Relaxed structures: Pnma CaZrO3(010) on P63/mmc InGaO3(11-20)

2 cells of CaZrO3(010) on 1 of InGaO3(11-20), with [001] along [1-100]; the film is strained by +4.3% and +3.2% in the plane and −1.9% along its normal. The learned potential PET-MAD placed the film on the substrate, for up to three pairs of terminations. DFT then relaxed up to 6 Å on each side of the interface, with the rest of the substrate held and the rest of the film rigid, and the same atoms of each slab alone.

The interface (20 Ca, 22 Ga, 22 In, 126 O and 20 Zr atoms), relaxed in r2SCAN+rVV10:
210
Lattice="5.753 0 0 0 12.0271 0 0 0 50.4" pbc="T T F"
O 4.141 1.071 7.03
O 3.847 4.84 6.981
O 1.613 7.084 7.029
O 1.907 10.853 6.985
O 0.245 3.335 7.088
O 5.511 9.346 7.087
In 0.028 5.654 7.186
In 5.726 11.667 7.186
Ga 4.187 2.96 7.262
Ga 1.568 8.974 7.262
In 2.872 0.064 8.605
O 0.965 1.006 8.626
In 2.881 6.08 8.604
O 4.788 7.021 8.625
O 2.98 2.9 8.73
Ga 1.085 2.981 8.717
O 2.774 8.911 8.73
Ga 4.669 8.995 8.716
O 1.109 4.961 8.891
O 4.646 10.973 8.89
O 3.876 4.973 10.346
O 1.877 10.986 10.346
In 5.741 0.053 10.396
O 3.823 1.057 10.4
O 0.05 2.939 10.351
Ga 3.882 3.018 10.412
In 0.012 6.068 10.396
O 1.93 7.071 10.4
Ga 1.872 9.032 10.412
O 5.703 8.95 10.351
In 2.877 0 12.033
O 0.959 1.052 12.033
Ga 0.959 3.007 12.033
O 2.877 3.007 12.033
O 0.959 4.962 12.033
In 2.877 6.014 12.033
O 4.794 7.065 12.033
O 2.877 9.02 12.033
Ga 4.794 9.02 12.033
O 4.794 10.976 12.033
In 0 0 13.694
O 3.835 1.052 13.694
O 0 3.007 13.694
Ga 3.835 3.007 13.694
O 3.835 4.962 13.694
In 0 6.014 13.694
O 1.918 7.065 13.694
O 0 9.02 13.694
Ga 1.918 9.02 13.694
O 1.918 10.976 13.694
In 2.877 0 15.355
O 0.959 1.052 15.355
Ga 0.959 3.007 15.355
O 2.877 3.007 15.355
O 0.959 4.962 15.355
In 2.877 6.014 15.355
O 4.794 7.065 15.355
O 2.877 9.02 15.355
Ga 4.794 9.02 15.355
O 4.794 10.976 15.355
In 0 0 17.016
O 3.835 1.052 17.016
O 0 3.007 17.016
Ga 3.835 3.007 17.016
O 3.835 4.962 17.016
In 0 6.014 17.016
O 1.918 7.065 17.016
O 0 9.02 17.016
Ga 1.918 9.02 17.016
O 1.918 10.976 17.016
In 2.877 0 18.676
O 0.959 1.052 18.676
Ga 0.959 3.007 18.676
O 2.877 3.007 18.676
O 0.959 4.962 18.676
In 2.877 6.014 18.676
O 4.794 7.065 18.676
O 2.877 9.02 18.676
Ga 4.794 9.02 18.676
O 4.794 10.976 18.676
O 5.74 3.057 20.322
O 3.819 4.942 20.32
In 0.002 5.971 20.3
O 1.903 7.057 20.342
Ga 1.917 9.013 20.325
O 0 9.084 20.335
O 1.928 10.977 20.309
In 0.006 11.986 20.321
O 3.846 1.044 20.375
Ga 3.823 2.99 20.353
O 4.756 7.077 21.846
O 1.01 1.088 21.882
Ga 0.914 3.032 21.997
O 2.846 3.062 22.025
O 0.948 4.974 22.037
In 2.907 5.957 22.005
Ga 4.792 9.041 21.998
O 2.898 9.091 21.957
In 2.865 11.977 22.029
O 4.818 11.007 22.076
In 5.738 0.289 23.542
In 0.03 6.247 23.493
O 1.744 10.958 23.546
O 5.644 2.8 23.58
O 2.061 7.093 23.6
O 5.691 8.754 23.638
Ga 1.868 9.03 23.576
Ga 3.735 3.027 23.699
O 3.981 5.021 23.689
O 3.708 1 23.799
O 2.7 3.258 25.358
O 0.564 0.531 25.536
Ca 2.812 5.866 25.471
O 0.433 6.104 25.529
O 2.288 9.159 25.468
Ca 2.759 11.75 25.502
Ca 0.421 2.91 25.732
Ca 0.001 8.669 25.865
O 4.077 7.271 27.038
O 4.565 10.314 26.956
O 3.954 1.153 27.157
O 4.79 4.13 27.206
Zr 5.721 0.076 27.431
Zr 3.054 3.025 27.428
Zr 2.892 9.066 27.411
Zr 0.028 5.982 27.489
O 1.205 1.86 27.844
O 1.811 4.815 27.763
O 1.67 10.803 27.798
O 1.183 7.806 27.854
Ca 2.844 0.358 29.357
O 3.561 2.781 29.418
Ca 0.118 3.323 29.422
O 5.131 5.79 29.433
Ca 2.859 6.376 29.398
O 3.537 8.821 29.388
O 5.163 11.798 29.412
Ca 0.104 9.383 29.454
O 1.212 1.812 30.935
O 1.756 4.817 30.933
O 1.212 7.826 30.935
O 1.756 10.831 30.933
Zr 0.047 0.034 31.362
Zr 2.924 3.042 31.362
Zr 0.047 6.048 31.362
Zr 2.924 9.056 31.362
O 4.09 1.263 31.786
O 4.633 4.271 31.788
O 4.09 7.276 31.786
O 4.633 10.284 31.788
O 0.674 0.296 33.323
Ca 5.734 2.747 33.325
O 2.297 3.305 33.324
Ca 2.99 5.754 33.324
O 0.674 6.31 33.323
Ca 5.734 8.76 33.325
O 2.297 9.318 33.324
Ca 2.99 11.767 33.324
O 4.094 1.266 34.857
O 4.635 4.272 34.858
O 4.094 7.28 34.857
O 4.635 10.286 34.858
Zr 0.048 0.034 35.286
Zr 2.924 3.042 35.286
Zr 0.048 6.048 35.286
Zr 2.924 9.056 35.286
O 1.214 1.813 35.713
O 1.759 4.819 35.714
O 1.214 7.827 35.713
O 1.759 10.833 35.714
Ca 2.861 0.329 37.249
O 3.551 2.778 37.248
Ca 0.113 3.336 37.249
O 5.174 5.784 37.248
Ca 2.861 6.343 37.249
O 3.551 8.791 37.248
Ca 0.113 9.35 37.249
O 5.174 11.798 37.248
O 1.212 1.812 38.785
O 1.756 4.817 38.782
O 1.212 7.826 38.785
O 1.756 10.831 38.782
Zr 0.039 0.083 39.194
Zr 2.931 3.092 39.193
Zr 0.039 6.097 39.194
Zr 2.931 9.105 39.193
O 4.104 1.276 39.651
O 4.62 4.283 39.651
O 4.104 7.29 39.651
O 4.62 10.297 39.651
O 0.694 0.257 41.171
O 2.279 3.268 41.171
O 0.694 6.271 41.171
O 2.279 9.281 41.171
Ca 5.662 2.837 41.324
Ca 3.063 5.846 41.327
Ca 5.662 8.851 41.324
Ca 3.063 11.859 41.327
O 4.204 1.498 42.719
O 4.524 4.504 42.72
O 4.204 7.511 42.719
O 4.524 10.518 42.72
Zr 0.183 0.025 43.047
Zr 2.791 3.032 43.046
Zr 0.183 6.038 43.047
Zr 2.791 9.045 43.046
O 1.254 1.813 43.415
O 1.72 4.82 43.418
O 1.254 7.826 43.415
O 1.72 10.834 43.418

The strained slab of Pnma CaZrO3(010) alone (20 Ca, 60 O and 20 Zr atoms), relaxed in r2SCAN+rVV10:
100
Lattice="5.753 0 0 0 12.0271 0 0 0 32" pbc="T T F"
O 0.669 0.4 7.07
O 2.29 3.407 7.07
O 0.669 6.414 7.07
O 2.29 9.421 7.07
Ca 0.21 2.632 7.301
Ca 2.749 5.639 7.301
Ca 0.211 8.647 7.3
Ca 2.748 11.654 7.301
O 4.041 1.247 8.498
O 4.671 4.254 8.496
O 4.04 7.26 8.498
O 4.672 10.267 8.497
Zr 2.938 2.986 8.917
Zr 0.022 5.994 8.917
Zr 2.938 9 8.917
Zr 0.021 12.006 8.918
O 1.163 1.927 9.369
O 1.796 4.933 9.369
O 1.162 7.94 9.368
O 1.796 10.947 9.369
O 3.558 2.801 10.93
O 5.154 5.806 10.93
O 3.558 8.814 10.93
O 5.154 11.82 10.93
Ca 2.862 0.349 10.974
Ca 0.098 3.356 10.974
Ca 2.863 6.362 10.974
Ca 0.098 9.369 10.974
O 1.206 1.815 12.454
O 1.75 4.82 12.452
O 1.206 7.829 12.454
O 1.75 10.834 12.452
Zr 0.042 0.037 12.881
Zr 2.918 3.045 12.881
Zr 0.042 6.051 12.881
Zr 2.918 9.059 12.881
O 4.084 1.266 13.305
O 4.627 4.274 13.306
O 4.084 7.279 13.305
O 4.627 10.287 13.306
O 0.668 0.299 14.842
Ca 5.728 2.749 14.843
O 2.291 3.308 14.842
Ca 2.984 5.757 14.843
O 0.668 6.312 14.842
Ca 5.728 8.763 14.843
O 2.291 9.321 14.842
Ca 2.984 11.77 14.843
O 4.088 1.269 16.376
O 4.629 4.275 16.377
O 4.088 7.283 16.376
O 4.629 10.289 16.377
Zr 0.042 0.037 16.805
Zr 2.918 3.045 16.805
Zr 0.042 6.051 16.805
Zr 2.918 9.059 16.805
O 1.208 1.816 17.232
O 1.753 4.822 17.233
O 1.208 7.829 17.232
O 1.753 10.836 17.233
Ca 2.855 0.332 18.768
O 3.545 2.781 18.767
Ca 0.107 3.339 18.768
O 5.168 5.787 18.767
Ca 2.855 6.346 18.768
O 3.545 8.794 18.767
Ca 0.107 9.353 18.768
O 5.168 11.801 18.767
O 1.206 1.815 20.303
O 1.75 4.82 20.301
O 1.206 7.829 20.303
O 1.75 10.834 20.301
Zr 0.034 0.086 20.712
Zr 2.925 3.095 20.712
Zr 0.034 6.099 20.712
Zr 2.925 9.108 20.712
O 4.098 1.279 21.169
O 4.614 4.286 21.169
O 4.098 7.293 21.169
O 4.614 10.3 21.169
O 0.688 0.26 22.689
O 2.273 3.271 22.689
O 0.688 6.274 22.689
O 2.273 9.284 22.689
Ca 5.656 2.84 22.843
Ca 3.058 5.848 22.845
Ca 5.656 8.854 22.843
Ca 3.058 11.862 22.845
O 4.198 1.501 24.238
O 4.518 4.507 24.239
O 4.198 7.514 24.238
O 4.518 10.521 24.239
Zr 0.177 0.028 24.566
Zr 2.785 3.035 24.565
Zr 0.177 6.041 24.566
Zr 2.785 9.048 24.565
O 1.248 1.815 24.934
O 1.715 4.823 24.936
O 1.248 7.829 24.934
O 1.715 10.836 24.936

The interface (20 Ca, 22 Ga, 22 In, 126 O and 20 Zr atoms), relaxed in r2SCAN+rVV10:
210
Lattice="5.753 0 0 0 12.0271 0 0 0 50.4" pbc="T T F"
O 3.847 4.84 7.12
O 1.907 10.853 7.124
O 4.141 1.071 7.168
O 0.245 3.335 7.227
O 1.613 7.084 7.168
O 5.511 9.346 7.225
In 0.028 5.654 7.325
In 5.726 11.667 7.325
Ga 4.187 2.96 7.401
Ga 1.568 8.974 7.401
In 2.872 0.064 8.744
In 2.881 6.08 8.743
O 0.965 1.006 8.765
O 4.788 7.021 8.764
O 2.98 2.9 8.869
Ga 1.085 2.981 8.856
O 2.774 8.911 8.869
Ga 4.669 8.995 8.855
O 1.109 4.961 9.029
O 4.646 10.973 9.029
In 5.741 0.053 10.536
O 3.823 1.057 10.539
O 0.05 2.939 10.49
O 3.876 4.973 10.485
In 0.012 6.068 10.535
O 1.93 7.071 10.539
O 5.703 8.95 10.489
O 1.877 10.986 10.485
Ga 3.882 3.018 10.551
Ga 1.872 9.032 10.551
In 2.877 0 12.172
O 0.959 1.052 12.172
Ga 0.959 3.007 12.172
O 2.877 3.007 12.172
O 0.959 4.962 12.172
In 2.877 6.014 12.172
O 4.794 7.065 12.172
O 2.877 9.02 12.172
Ga 4.794 9.02 12.172
O 4.794 10.976 12.172
In 0 0 13.833
O 3.835 1.052 13.833
O 0 3.007 13.833
Ga 3.835 3.007 13.833
O 3.835 4.962 13.833
In 0 6.014 13.833
O 1.918 7.065 13.833
O 0 9.02 13.833
Ga 1.918 9.02 13.833
O 1.918 10.976 13.833
In 2.877 0 15.494
O 0.959 1.052 15.494
Ga 0.959 3.007 15.494
O 2.877 3.007 15.494
O 0.959 4.962 15.494
In 2.877 6.014 15.494
O 4.794 7.065 15.494
O 2.877 9.02 15.494
Ga 4.794 9.02 15.494
O 4.794 10.976 15.494
In 0 0 17.155
O 3.835 1.052 17.155
O 0 3.007 17.155
Ga 3.835 3.007 17.155
O 3.835 4.962 17.155
In 0 6.014 17.155
O 1.918 7.065 17.155
O 0 9.02 17.155
Ga 1.918 9.02 17.155
O 1.918 10.976 17.155
In 2.877 0 18.815
O 0.959 1.052 18.815
Ga 0.959 3.007 18.815
O 2.877 3.007 18.815
O 0.959 4.962 18.815
In 2.877 6.014 18.815
O 4.794 7.065 18.815
O 2.877 9.02 18.815
Ga 4.794 9.02 18.815
O 4.794 10.976 18.815
In 5.745 6.062 20.447
In 5.747 0.012 20.485
O 3.832 1.037 20.462
Ga 3.832 3.007 20.456
O 5.739 2.962 20.451
O 3.849 4.971 20.468
O 1.927 7.087 20.456
O 0.015 8.99 20.474
Ga 1.94 9.034 20.495
O 1.909 10.982 20.5
O 0.951 4.979 22.017
In 2.877 0.012 22.138
Ga 0.943 3.022 22.092
O 2.833 2.955 22.064
In 2.848 6.041 22.096
O 2.956 8.976 22.136
O 4.814 10.967 22.142
O 0.899 1.062 22.223
O 4.813 7.052 22.202
Ga 4.89 9.02 22.176
O 5.703 3.291 23.678
In 5.725 5.857 23.705
O 0.253 9.101 23.728
O 3.773 1.057 23.76
Ga 3.758 3.011 23.753
O 3.507 4.927 23.75
O 1.864 6.944 23.831
O 2.049 11.025 23.845
In 5.741 11.982 23.811
Ga 2.174 8.955 23.866
O 3.563 8.453 25.177
O 4.713 11.228 25.475
Zr 2.786 0.095 25.627
O 3.898 2.77 25.617
O 4.973 5.609 25.613
Zr 2.942 6.184 25.554
O 1.1 1.456 25.773
Zr 0.131 3.285 25.793
Zr 5.484 9.2 25.783
O 1.706 4.659 26.108
O 1.026 7.773 26.269
O 1.537 10.641 26.31
O 3.397 0.559 27.554
O 3.393 6.596 27.57
Ca 2.593 8.964 27.594
Ca 5.746 11.95 27.618
Ca 2.99 3.047 27.699
O 5.264 3.614 27.671
Ca 0.085 6.086 27.669
O 4.906 9.549 27.701
O 1.138 1.536 29.144
O 1.761 4.532 29.221
O 1.163 7.591 29.218
O 1.622 10.581 29.196
Zr 2.828 0.301 29.565
Zr 0.046 3.331 29.617
Zr 2.887 6.337 29.589
Zr 5.698 9.329 29.621
O 4.024 2.109 29.951
O 4.597 5.112 29.998
O 4.529 11.122 30.031
O 4.054 8.058 30.088
O 2.234 0.069 31.555
Ca 5.674 0.628 31.556
O 0.611 3.077 31.555
Ca 2.927 3.635 31.556
O 2.234 6.083 31.555
Ca 5.674 6.641 31.556
O 0.611 9.09 31.555
Ca 2.927 9.648 31.556
O 4.025 2.111 33.092
O 4.569 5.116 33.09
O 4.025 8.124 33.092
O 4.569 11.13 33.09
Zr 2.861 0.333 33.518
Zr 5.737 3.341 33.518
Zr 2.861 6.346 33.518
Zr 5.737 9.354 33.518
O 1.15 1.561 33.942
O 1.693 4.57 33.944
O 1.15 7.575 33.942
O 1.693 10.583 33.944
Ca 0.051 0.039 35.48
O 3.487 0.595 35.48
Ca 2.794 3.045 35.481
O 5.111 3.603 35.48
Ca 0.051 6.053 35.48
O 3.487 6.608 35.48
Ca 2.794 9.059 35.481
O 5.111 9.617 35.48
O 1.155 1.565 37.013
O 1.695 4.571 37.015
O 1.155 7.579 37.013
O 1.695 10.584 37.015
Zr 2.862 0.333 37.443
Zr 5.738 3.341 37.443
Zr 2.862 6.346 37.443
Zr 5.738 9.355 37.443
O 4.028 2.112 37.869
O 4.573 5.118 37.87
O 4.028 8.125 37.869
O 4.573 11.131 37.87
O 2.221 0.081 39.389
Ca 5.689 0.647 39.359
O 0.625 3.089 39.389
Ca 2.912 3.654 39.358
O 2.221 6.095 39.389
Ca 5.689 6.66 39.359
O 0.625 9.103 39.389
Ca 2.912 9.668 39.358
O 3.978 2.234 40.963
O 4.619 5.239 40.961
O 3.978 8.247 40.963
O 4.619 11.252 40.961
Zr 2.84 0.282 41.409
Zr 0.008 3.29 41.409
Zr 2.84 6.296 41.409
Zr 0.008 9.303 41.409
O 1.104 1.546 41.818
O 1.742 4.551 41.82
O 1.104 7.559 41.818
O 1.742 10.565 41.82
Ca 3.038 2.937 43.03
Ca 5.562 5.944 43.029
Ca 3.038 8.95 43.03
Ca 5.562 11.958 43.029
O 3.479 0.696 43.261
O 5.12 3.706 43.261
O 3.479 6.71 43.261
O 5.12 9.72 43.261

The strained slab of Pnma CaZrO3(010) alone (20 Ca, 60 O and 20 Zr atoms), relaxed in r2SCAN+rVV10:
100
Lattice="5.753 0 0 0 12.0271 0 0 0 32" pbc="T T F"
O 4.096 2.084 7.061
O 4.52 5.092 7.062
O 4.096 8.097 7.062
O 4.52 11.105 7.061
Zr 3.002 0.323 7.442
Zr 5.613 3.33 7.442
Zr 3.002 6.337 7.442
Zr 5.613 9.344 7.442
O 1.288 1.793 7.765
O 1.573 4.801 7.765
O 1.288 7.807 7.765
O 1.573 10.814 7.765
Ca 0.147 0.134 9.152
Ca 2.715 3.141 9.151
Ca 0.147 6.148 9.151
Ca 2.715 9.155 9.151
O 3.523 0.531 9.317
O 5.091 3.537 9.317
O 3.523 6.545 9.318
O 5.091 9.551 9.317
O 1.198 1.585 10.83
O 1.664 4.592 10.829
O 1.198 7.599 10.83
O 1.664 10.605 10.829
Zr 2.866 0.377 11.3
Zr 5.749 3.384 11.3
Zr 2.866 6.391 11.3
Zr 5.749 9.398 11.3
O 4.084 2.048 11.753
O 4.53 5.055 11.753
O 4.084 8.062 11.753
O 4.53 11.069 11.753
O 2.241 0.084 13.236
Ca 5.681 0.642 13.237
O 0.619 3.091 13.236
Ca 2.934 3.65 13.237
O 2.241 6.098 13.236
Ca 5.681 6.656 13.237
O 0.619 9.105 13.236
Ca 2.934 9.663 13.237
O 4.032 2.125 14.772
O 4.577 5.13 14.77
O 4.032 8.139 14.772
O 4.577 11.144 14.77
Zr 2.868 0.347 15.199
Zr 5.744 3.355 15.199
Zr 2.868 6.361 15.199
Zr 5.744 9.369 15.199
O 1.157 1.576 15.623
O 1.7 4.584 15.625
O 1.157 7.59 15.623
O 1.7 10.598 15.625
Ca 0.058 0.053 17.161
O 3.494 0.609 17.16
Ca 2.801 3.06 17.161
O 5.118 3.618 17.161
Ca 0.058 6.067 17.161
O 3.494 6.623 17.16
Ca 2.801 9.073 17.161
O 5.118 9.632 17.161
O 1.162 1.58 18.694
O 1.702 4.585 18.695
O 1.162 7.593 18.694
O 1.702 10.599 18.695
Zr 2.869 0.347 19.123
Zr 5.745 3.356 19.123
Zr 2.869 6.361 19.123
Zr 5.745 9.369 19.123
O 4.035 2.126 19.55
O 4.035 8.14 19.55
O 4.58 5.133 19.551
O 4.58 11.146 19.551
Ca 5.696 0.661 21.039
Ca 2.919 3.669 21.038
Ca 5.696 6.675 21.039
Ca 2.919 9.682 21.038
O 2.228 0.096 21.069
O 0.632 3.104 21.07
O 2.228 6.109 21.069
O 0.632 9.117 21.07
O 3.985 2.248 22.644
O 4.626 5.254 22.642
O 3.985 8.262 22.644
O 4.626 11.267 22.642
Zr 2.847 0.297 23.09
Zr 0.016 3.304 23.09
Zr 2.847 6.31 23.09
Zr 0.016 9.318 23.09
O 1.111 1.56 23.499
O 1.75 4.566 23.5
O 1.111 7.574 23.499
O 1.75 10.579 23.5
Ca 3.046 2.951 24.71
Ca 5.569 5.959 24.709
Ca 3.046 8.965 24.71
Ca 5.569 11.972 24.709
O 3.486 0.711 24.941
O 5.127 3.721 24.942
O 3.486 6.724 24.941
O 5.127 9.734 24.942
